Relaxed structures: HfNCl on GeSe

In the stack, the two sheets are strained by up to about 3% to share a cell.

The stack (Cl16Ge10Hf16N16Se10), relaxed in r2SCAN+rVV10:
68
Lattice="6.059 0 0 0.0859 14.4249 0 0 0 26.1727" pbc="T T F"
Ge 5.71 2.723 7.001
Ge 2.091 5.607 7.005
Ge 4.529 8.492 7.003
Ge 0.916 11.377 7.004
Ge 3.35 14.262 7.001
Se 5.82 0.167 7.127
Se 2.201 3.052 7.118
Se 4.64 5.937 7.109
Se 1.021 8.821 7.124
Se 3.465 11.706 7.122
Se 2.799 0.16 9.45
Se 5.234 3.053 9.461
Se 1.613 5.931 9.471
Se 4.05 8.819 9.466
Se 0.441 11.704 9.467
Ge 2.678 2.718 9.573
Ge 5.113 5.611 9.566
Ge 1.496 8.493 9.585
Ge 3.947 11.379 9.582
Ge 0.322 14.262 9.586
Cl 2.383 7.383 12.949
Cl 2.4 10.986 12.949
Cl 5.439 12.794 12.948
Cl 2.333 0.172 12.959
Cl 5.376 1.97 12.955
Cl 2.359 3.783 12.956
Cl 5.404 5.578 12.96
Cl 5.423 9.188 12.951
Hf 4.348 0.17 14.759
Hf 1.328 1.971 14.76
Hf 4.369 3.774 14.761
Hf 1.352 5.578 14.762
Hf 4.391 7.383 14.76
Hf 1.371 9.186 14.758
Hf 4.412 10.986 14.758
Hf 1.394 12.791 14.76
N 0.328 0.171 15.213
N 3.368 1.976 15.212
N 0.35 3.778 15.212
N 3.392 5.583 15.211
N 0.373 7.385 15.211
N 3.411 9.188 15.212
N 0.393 10.993 15.211
N 3.434 12.794 15.211
N 4.33 0.167 16.923
N 1.311 1.969 16.924
N 4.352 3.772 16.924
N 1.334 5.576 16.924
N 4.374 7.38 16.923
N 1.354 9.182 16.923
N 4.395 10.985 16.923
N 1.377 12.788 16.923
Hf 0.312 0.17 17.376
Hf 3.352 1.973 17.376
Hf 0.333 3.776 17.376
Hf 3.374 5.58 17.376
Hf 0.355 7.383 17.376
Hf 3.395 9.186 17.376
Hf 0.376 10.989 17.376
Hf 3.417 12.792 17.376
Cl 2.323 0.168 19.181
Cl 5.364 1.971 19.181
Cl 2.345 3.774 19.181
Cl 5.385 5.577 19.181
Cl 2.366 7.38 19.181
Cl 5.407 9.183 19.181
Cl 2.388 10.987 19.181
Cl 5.428 12.79 19.181
